Relaxed structures: Pmn21 Ag3PSe4(010) on F-43m GaAs(111)B

2 cells of Ag3PSe4(010) on 8 of GaAs(111)B, with [100] along [10-1]; the film is strained by +1.5% and +0.2% in the plane and −0.9% along its normal. The learned potential PET-MAD placed the film on the substrate, for up to three pairs of terminations. DFT then relaxed up to 6 Å on each side of the interface, with the rest of the substrate held and the rest of the film rigid, and the same atoms of each slab alone.

The interface (48 Ag, 56 As, 56 Ga, 16 P and 64 Se atoms), relaxed in r2SCAN+rVV10:
240
Lattice="7.9899 0 0 0 13.8389 0 0 0 64" pbc="T T F"
Ga 3.992 2.481 7.546
Ga 2.153 5.671 7.543
Ga 5.836 5.673 7.547
Ga 7.987 9.4 7.546
Ga 1.841 12.592 7.547
Ga 6.148 12.59 7.543
As 7.987 0.291 7.63
As 1.741 3.31 7.627
As 6.244 3.308 7.629
As 3.992 7.21 7.63
As 2.249 10.227 7.629
As 5.736 10.229 7.627
As 0 6.915 7.69
As 3.995 13.834 7.69
Ga 0.002 0.004 10.112
Ga 1.993 3.455 10.109
Ga 5.999 3.454 10.112
Ga 3.997 6.924 10.112
Ga 2.004 10.374 10.112
Ga 5.988 10.374 10.109
Ga 3.998 -0.001 10.186
Ga 0.003 6.918 10.186
As 1.993 1.155 10.976
As 6.001 1.155 10.977
As 0.002 4.604 10.976
As 3.996 4.611 10.966
As 2.006 8.074 10.977
As 5.988 8.075 10.976
As 0.001 11.53 10.966
As 3.997 11.524 10.976
Ga 1.998 1.153 13.413
Ga 5.992 1.153 13.413
Ga 0 4.613 13.413
Ga 3.995 4.613 13.413
Ga 1.998 8.073 13.413
Ga 5.992 8.073 13.413
Ga 0 11.532 13.413
Ga 3.995 11.532 13.413
As 0 2.307 14.228
As 3.995 2.307 14.228
As 1.998 5.766 14.228
As 5.992 5.766 14.228
As 0 9.226 14.228
As 3.995 9.226 14.228
As 1.998 12.686 14.228
As 5.992 12.686 14.228
Ga 0 2.307 16.675
Ga 3.995 2.307 16.675
Ga 1.998 5.766 16.675
Ga 5.992 5.766 16.675
Ga 0 9.226 16.675
Ga 3.995 9.226 16.675
Ga 1.998 12.686 16.675
Ga 5.992 12.686 16.675
As 0 0 17.49
As 3.995 0 17.49
As 1.998 3.46 17.49
As 5.992 3.46 17.49
As 0 6.919 17.49
As 3.995 6.919 17.49
As 1.998 10.379 17.49
As 5.992 10.379 17.49
Ga 0 0 19.936
Ga 3.995 0 19.936
Ga 1.998 3.46 19.936
Ga 5.992 3.46 19.936
Ga 0 6.919 19.936
Ga 3.995 6.919 19.936
Ga 1.998 10.379 19.936
Ga 5.992 10.379 19.936
As 1.998 1.153 20.752
As 5.992 1.153 20.752
As 0 4.613 20.752
As 3.995 4.613 20.752
As 1.998 8.073 20.752
As 5.992 8.073 20.752
As 0 11.532 20.752
As 3.995 11.532 20.752
Ga 1.998 1.153 23.198
Ga 5.992 1.153 23.198
Ga 0 4.613 23.198
Ga 3.995 4.613 23.198
Ga 1.998 8.073 23.198
Ga 5.992 8.073 23.198
Ga 0 11.532 23.198
Ga 3.995 11.532 23.198
As 0.001 2.308 24.016
As 3.985 2.308 24.012
As 1.995 5.772 24.009
As 6.004 5.779 23.988
As -0.001 9.228 24.018
As 4.005 9.228 24.013
As 1.986 12.699 23.986
As 5.996 12.691 24.01
Ga 7.932 2.313 26.503
Ga 4.012 2.365 26.482
Ga 5.991 5.816 26.455
Ga 2.006 5.879 26.48
Ga 0.056 9.23 26.506
Ga 3.979 9.283 26.483
Ga 1.998 12.736 26.453
Ga 5.982 12.796 26.482
As 1.965 3.537 27.235
As 6.023 10.455 27.241
As 7.989 0.038 27.32
As 3.968 0.056 27.277
As 5.979 3.532 27.255
As 0.001 6.957 27.326
As 4.021 6.975 27.28
As 2.011 10.452 27.252
Ag 4.193 6.055 29.599
Ag 3.794 12.974 29.595
Ga 2.024 3.388 29.655
Ag 5.535 3.362 29.711
Ag 2.447 10.277 29.709
Ga 5.958 10.304 29.662
Se 1.826 0.951 30.221
Se 6.157 7.872 30.24
Se 6.302 0.61 30.261
Se 1.688 7.536 30.255
Se 7.924 3.887 31.053
Se 0.059 10.809 31.055
Se 3.612 4.193 31.23
Se 4.364 11.117 31.232
P 7.955 1.62 31.363
P 0.036 8.541 31.366
Ag 4.226 1.509 31.593
Ag 3.741 8.441 31.616
Se 0.029 0.994 33.455
Ag 0.027 5.043 33.494
Se 0.014 7.913 33.457
Ag 7.972 11.972 33.492
P 4.019 5.718 33.837
P 4.014 12.64 33.843
Se 4.023 1.053 34.134
Se 4.026 7.97 34.145
Ag 1.839 2.466 34.678
Ag 6.213 2.461 34.693
Ag 1.839 9.385 34.678
Ag 6.213 9.38 34.693
Se 2.197 5.027 35.009
Se 5.817 5.003 35.026
Se 2.197 11.947 35.009
Se 5.817 11.923 35.026
Se 1.827 1.552 37.197
Se 6.195 1.562 37.224
Se 1.827 8.472 37.197
Se 6.195 8.481 37.224
Ag 2.213 5.931 37.538
Ag 5.824 5.916 37.543
Ag 2.213 12.85 37.538
Ag 5.824 12.836 37.543
P 0.023 2.257 38.328
Se 0.03 4.483 38.258
P 0.023 9.176 38.328
Se 0.03 11.403 38.258
Ag 3.981 2.022 38.645
Ag 3.981 8.941 38.645
Se 4.011 4.755 38.993
Se 4.011 11.675 38.993
Se 0.024 1.297 40.335
Se 0.024 8.216 40.335
Ag 7.973 5.478 40.689
Ag 7.973 12.398 40.689
P 4.014 5.713 41.001
P 4.014 12.632 41.001
Se 4.029 1.019 41.073
Se 4.029 7.939 41.073
Ag 1.839 2.466 41.78
Ag 6.213 2.461 41.794
Ag 1.839 9.385 41.78
Ag 6.213 9.38 41.794
Se 2.197 5.027 42.11
Se 5.817 5.003 42.128
Se 2.197 11.947 42.11
Se 5.817 11.923 42.128
Se 1.827 1.552 44.299
Se 6.195 1.562 44.326
Se 1.827 8.472 44.299
Se 6.195 8.481 44.326
Ag 2.213 5.931 44.639
Ag 5.824 5.916 44.644
Ag 2.213 12.85 44.639
Ag 5.824 12.836 44.644
P 0.023 2.257 45.429
Se 0.03 4.483 45.359
P 0.023 9.176 45.429
Se 0.03 11.403 45.359
Ag 3.981 2.022 45.747
Ag 3.981 8.941 45.747
Se 4.011 4.755 46.095
Se 4.011 11.675 46.095
Se 0.024 1.297 47.437
Se 0.024 8.216 47.437
Ag 7.973 5.478 47.79
Ag 7.973 12.398 47.79
P 4.014 5.713 48.102
P 4.014 12.632 48.102
Se 4.029 1.019 48.175
Se 4.029 7.939 48.175
Ag 1.839 2.466 48.881
Ag 6.213 2.461 48.896
Ag 1.839 9.385 48.881
Ag 6.213 9.38 48.896
Se 2.197 5.027 49.212
Se 5.817 5.003 49.229
Se 2.197 11.947 49.212
Se 5.817 11.923 49.229
Se 1.827 1.552 51.4
Se 6.195 1.562 51.427
Se 1.827 8.472 51.4
Se 6.195 8.481 51.427
Ag 2.213 5.931 51.74
Ag 5.824 5.916 51.746
Ag 2.213 12.85 51.74
Ag 5.824 12.836 51.746
Se 0.025 4.484 52.42
Se 0.025 11.403 52.42
P 0.023 2.25 52.492
P 0.023 9.169 52.492
Ag 4.001 2.069 53.015
Ag 4.001 8.988 53.015
Se 4.011 4.834 53.261
Se 4.011 11.753 53.261
Se 0.019 1.279 54.485
Se 0.019 8.199 54.485
Ag 0.026 5.276 54.934
Ag 0.026 12.196 54.934
Ag 1.922 2.802 55.328
Ag 6.102 2.803 55.313
P 4.013 5.77 55.314
Ag 1.922 9.722 55.328
Ag 6.102 9.723 55.313
P 4.013 12.689 55.314
Se 4.011 1.081 55.48
Se 4.011 8 55.48
Se 2.228 5.069 56.446
Se 5.803 5.07 56.439
Se 2.228 11.989 56.446
Se 5.803 11.99 56.439

The strained slab of Pmn21 Ag3PSe4(010) alone (48 Ag, 16 P and 64 Se atoms), relaxed in r2SCAN+rVV10:
128
Lattice="7.9899 0 0 0 13.8389 0 0 0 40.32" pbc="T T F"
Se 1.821 1.728 6.948
Se 6.213 1.73 6.949
Se 1.821 8.647 6.948
Se 6.213 8.649 6.949
Se 0.022 4.642 7.931
Se 0.022 11.561 7.931
P 0.022 2.405 8.079
Ag 2.095 6.366 8.055
Ag 5.938 6.368 8.051
P 0.022 9.324 8.079
Ag 2.095 13.286 8.055
Ag 5.938 13.287 8.051
Ag 4.015 1.927 8.42
Ag 4.015 8.847 8.42
Se 4.019 4.84 8.882
Se 4.019 11.759 8.882
Se 0.027 1.484 10.133
Se 0.027 8.404 10.133
Ag 0.004 5.653 10.386
Ag 0.004 12.572 10.386
Se 4.029 1.142 10.945
P 4.017 5.827 10.87
Se 4.029 8.062 10.945
P 4.017 12.746 10.87
Ag 1.842 2.591 11.623
Ag 6.216 2.586 11.637
Ag 1.842 9.51 11.623
Ag 6.216 9.505 11.637
Se 5.82 5.128 11.971
Se 2.199 5.152 11.953
Se 5.82 12.048 11.971
Se 2.199 12.072 11.953
Se 1.829 1.677 14.142
Se 1.829 8.597 14.142
Se 6.197 1.687 14.168
Se 6.197 8.606 14.168
Ag 5.827 6.041 14.487
Ag 2.216 6.056 14.482
Ag 2.216 12.975 14.482
Ag 5.827 12.961 14.487
Se 0.033 4.608 15.202
Se 0.033 11.528 15.202
P 0.025 2.382 15.272
P 0.025 9.301 15.272
Ag 3.984 2.147 15.589
Ag 3.984 9.066 15.589
Se 4.013 4.88 15.938
Se 4.013 11.8 15.938
Se 0.027 1.422 17.28
Se 0.027 8.341 17.28
Ag 7.976 5.604 17.633
Ag 7.976 12.523 17.633
P 4.017 5.838 17.945
P 4.017 12.757 17.945
Se 4.032 1.144 18.017
Se 4.032 8.064 18.017
Ag 1.842 2.591 18.724
Ag 6.216 2.586 18.739
Ag 1.842 9.51 18.724
Ag 6.216 9.505 18.739
Se 5.82 5.128 19.072
Se 2.199 5.152 19.054
Se 5.82 12.048 19.072
Se 2.199 12.072 19.054
Se 1.829 1.677 21.243
Se 1.829 8.597 21.243
Se 6.197 1.687 21.27
Se 6.197 8.606 21.27
Ag 5.827 6.041 21.588
Ag 2.216 6.056 21.583
Ag 2.216 12.975 21.583
Ag 5.827 12.961 21.588
Se 0.033 4.608 22.304
Se 0.033 11.528 22.304
P 0.025 2.382 22.373
P 0.025 9.301 22.373
Ag 3.984 2.147 22.691
Ag 3.984 9.066 22.691
Se 4.013 4.88 23.039
Se 4.013 11.8 23.039
Se 0.027 1.422 24.381
Se 0.027 8.341 24.381
Ag 7.976 5.604 24.735
Ag 7.976 12.523 24.735
P 4.017 5.838 25.046
P 4.017 12.757 25.046
Se 4.032 1.144 25.119
Se 4.032 8.064 25.119
Ag 1.842 2.591 25.825
Ag 6.216 2.586 25.84
Ag 1.842 9.51 25.825
Ag 6.216 9.505 25.84
Se 5.82 5.128 26.173
Se 2.199 5.152 26.156
Se 5.82 12.048 26.173
Se 2.199 12.072 26.156
Se 1.829 1.677 28.345
Se 1.829 8.597 28.345
Se 6.197 1.687 28.371
Se 6.197 8.606 28.371
Ag 5.827 6.041 28.69
Ag 2.216 6.056 28.685
Ag 2.216 12.975 28.685
Ag 5.827 12.961 28.69
P 0.026 2.375 29.436
Se 0.027 4.609 29.364
P 0.026 9.294 29.436
Se 0.027 11.528 29.364
Ag 4.004 2.194 29.959
Ag 4.004 9.114 29.959
Se 4.013 4.959 30.205
Se 4.013 11.879 30.205
Se 0.022 1.404 31.429
Se 0.022 8.324 31.429
Ag 0.029 5.402 31.878
Ag 0.029 12.321 31.878
Ag 1.925 2.927 32.272
Ag 6.105 2.928 32.258
P 4.016 5.895 32.258
Ag 1.925 9.847 32.272
Ag 6.105 9.848 32.258
P 4.016 12.814 32.258
Se 4.014 1.206 32.424
Se 4.014 8.126 32.424
Se 2.231 5.194 33.391
Se 5.805 5.196 33.383
Se 2.231 12.114 33.391
Se 5.805 12.115 33.383

The interface (48 Ag, 56 As, 56 Ga, 16 P and 64 Se atoms), relaxed in r2SCAN+rVV10:
240
Lattice="7.9899 0 0 0 13.8389 0 0 0 64.8" pbc="T T F"
As 5.987 5.761 6.846
As 1.992 12.681 6.846
Ga 5.987 3.704 8.405
Ga 4.208 6.794 8.413
Ga 7.767 6.79 8.415
Ga 1.992 10.624 8.405
Ga 0.213 13.713 8.413
Ga 3.772 13.71 8.415
As 5.984 1.148 8.934
As 1.989 8.068 8.934
Ga 1.994 3.463 9.288
Ga 5.989 10.382 9.288
As 1.994 1.129 9.553
As 4.017 4.624 9.556
As 7.96 4.619 9.553
As 5.988 8.049 9.553
As 0.022 11.543 9.556
As 3.965 11.538 9.553
Ga 5.992 1.155 11.651
Ga 1.997 8.075 11.651
Ga 1.997 1.166 11.974
Ga 0.011 4.606 11.974
Ga 3.985 4.607 11.978
Ga 5.992 8.085 11.974
Ga 4.006 11.526 11.974
Ga 7.98 11.526 11.978
As 0 2.307 12.709
As 3.995 2.307 12.709
As 1.998 5.766 12.709
As 5.992 5.766 12.709
As 0 9.226 12.709
As 3.995 9.226 12.709
As 1.998 12.686 12.709
As 5.992 12.686 12.709
Ga 0 2.307 15.155
Ga 3.995 2.307 15.155
Ga 1.998 5.766 15.155
Ga 5.992 5.766 15.155
Ga 0 9.226 15.155
Ga 3.995 9.226 15.155
Ga 1.998 12.686 15.155
Ga 5.992 12.686 15.155
As 0 0 15.971
As 3.995 0 15.971
As 1.998 3.46 15.971
As 5.992 3.46 15.971
As 0 6.919 15.971
As 3.995 6.919 15.971
As 1.998 10.379 15.971
As 5.992 10.379 15.971
Ga 0 0 18.417
Ga 3.995 0 18.417
Ga 1.998 3.46 18.417
Ga 5.992 3.46 18.417
Ga 0 6.919 18.417
Ga 3.995 6.919 18.417
Ga 1.998 10.379 18.417
Ga 5.992 10.379 18.417
As 1.998 1.153 19.233
As 5.992 1.153 19.233
As 0 4.613 19.233
As 3.995 4.613 19.233
As 1.998 8.073 19.233
As 5.992 8.073 19.233
As 0 11.532 19.233
As 3.995 11.532 19.233
Ga 1.998 1.153 21.679
Ga 5.992 1.153 21.679
Ga 0 4.613 21.679
Ga 3.995 4.613 21.679
Ga 1.998 8.073 21.679
Ga 5.992 8.073 21.679
Ga 0 11.532 21.679
Ga 3.995 11.532 21.679
As 0 2.307 22.494
As 3.995 2.307 22.494
As 1.998 5.766 22.494
As 5.992 5.766 22.494
As 0 9.226 22.494
As 3.995 9.226 22.494
As 1.998 12.686 22.494
As 5.992 12.686 22.494
Ga 7.988 2.274 24.932
Ga 3.993 9.184 24.922
Ga 1.976 12.704 24.947
Ga 6.009 12.703 24.946
Ga 3.993 2.311 24.96
Ga 2 5.781 24.955
Ga 5.986 5.782 24.956
Ga 7.988 9.212 24.958
As 2.033 10.385 25.716
As 5.952 10.384 25.715
As 7.987 0.004 25.776
As 1.957 3.467 25.755
As 6.028 3.468 25.756
As 3.992 6.911 25.756
As 7.988 6.899 25.843
As 3.993 13.815 25.784
Ga 2.386 3.215 28.145
Ga 5.596 3.216 28.147
Ga 1.599 10.137 28.089
Ga 6.38 10.136 28.088
Ga 3.99 0.467 28.186
Ga 3.991 6.876 28.194
Ga 7.985 13.813 28.223
Ga 7.984 7.417 28.273
As 3.99 4.636 29.214
As 7.983 11.545 29.17
As 1.936 1.119 29.274
As 6.044 1.118 29.274
As 2.109 8.08 29.259
As 5.871 8.081 29.261
Se 6.199 4.546 31.544
Se 1.783 4.551 31.547
Ag 2.06 1.937 31.825
Ag 5.93 1.931 31.827
Ag 2.057 8.802 31.821
Ag 5.92 8.809 31.824
Se 1.9 11.42 31.816
Se 6.067 11.427 31.819
P 7.984 5.158 32.731
Se -0.001 0.452 32.758
Se 7.983 7.391 32.772
P 7.98 12.054 32.811
Ag 3.992 4.95 32.971
Se 3.991 0.901 33.323
Se 3.989 7.754 33.332
Ag 3.976 12.071 33.379
Se 7.985 4.213 34.753
Se 7.984 11.105 34.824
Ag 7.959 1.531 35.139
Ag 7.961 8.397 35.16
P 3.984 1.76 35.382
Se 3.995 3.985 35.438
P 3.984 8.638 35.375
Se 3.996 10.851 35.67
Ag 1.809 5.403 36.173
Ag 6.183 5.398 36.188
Ag 1.809 12.322 36.173
Ag 6.183 12.318 36.188
Se 2.166 1.045 36.504
Se 5.787 1.021 36.521
Se 5.787 7.941 36.521
Se 2.166 7.964 36.504
Se 1.796 4.489 38.692
Se 6.164 4.499 38.719
Se 1.796 11.409 38.692
Se 6.164 11.418 38.719
Ag 2.183 1.948 39.033
Ag 5.794 1.934 39.038
Ag 2.183 8.868 39.033
Ag 5.794 8.853 39.038
Se 0 0.501 39.753
P 7.982 5.194 39.823
Se 0 7.42 39.753
P 7.982 12.113 39.823
Ag 3.951 4.959 40.14
Ag 3.951 11.878 40.14
Se 3.98 0.773 40.489
Se 3.98 7.692 40.489
Se 7.984 4.234 41.83
Se 7.984 11.154 41.83
Ag 7.943 1.496 42.184
Ag 7.943 8.416 42.184
P 3.984 1.73 42.495
P 3.984 8.65 42.495
Se 3.999 3.957 42.568
Se 3.999 10.876 42.568
Ag 1.809 5.403 43.275
Ag 6.183 5.398 43.289
Ag 1.809 12.322 43.275
Ag 6.183 12.318 43.289
Se 2.166 1.045 43.605
Se 5.787 1.021 43.623
Se 5.787 7.941 43.623
Se 2.166 7.964 43.605
Se 1.796 4.489 45.794
Se 6.164 4.499 45.821
Se 1.796 11.409 45.794
Se 6.164 11.418 45.821
Ag 2.183 1.948 46.134
Ag 5.794 1.934 46.139
Ag 2.183 8.868 46.134
Ag 5.794 8.853 46.139
Se 0 0.501 46.854
P 7.982 5.194 46.924
Se 0 7.42 46.854
P 7.982 12.113 46.924
Ag 3.951 4.959 47.242
Ag 3.951 11.878 47.242
Se 3.98 0.773 47.59
Se 3.98 7.692 47.59
Se 7.984 4.234 48.932
Se 7.984 11.154 48.932
Ag 7.943 1.496 49.285
Ag 7.943 8.416 49.285
P 3.984 1.73 49.597
P 3.984 8.65 49.597
Se 3.999 3.957 49.67
Se 3.999 10.876 49.67
Ag 1.809 5.403 50.376
Ag 6.183 5.398 50.391
Ag 1.809 12.322 50.376
Ag 6.183 12.318 50.391
Se 2.166 1.045 50.707
Se 5.787 1.021 50.724
Se 5.787 7.941 50.724
Se 2.166 7.964 50.707
Se 1.796 4.489 52.895
Se 6.164 4.499 52.922
Se 1.796 11.409 52.895
Se 6.164 11.418 52.922
Ag 2.183 1.948 53.235
Ag 5.794 1.934 53.24
Ag 2.183 8.868 53.235
Ag 5.794 8.853 53.24
Se 7.984 0.501 53.915
Se 7.984 7.421 53.915
P 7.983 5.187 53.987
P 7.983 12.107 53.987
Ag 3.971 5.006 54.51
Ag 3.971 11.926 54.51
Se 3.98 0.852 54.756
Se 3.98 7.771 54.756
Se 7.978 4.216 55.98
Se 7.978 11.136 55.98
Ag 7.985 1.294 56.428
Ag 7.985 8.214 56.428
P 3.983 1.788 56.809
Ag 1.892 5.739 56.823
Ag 6.072 5.74 56.808
P 3.983 8.707 56.809
Ag 1.892 12.659 56.823
Ag 6.072 12.66 56.808
Se 3.981 4.018 56.975
Se 3.981 10.938 56.975
Se 2.198 1.087 57.941
Se 5.772 1.088 57.934
Se 2.198 8.007 57.941
Se 5.772 8.008 57.934
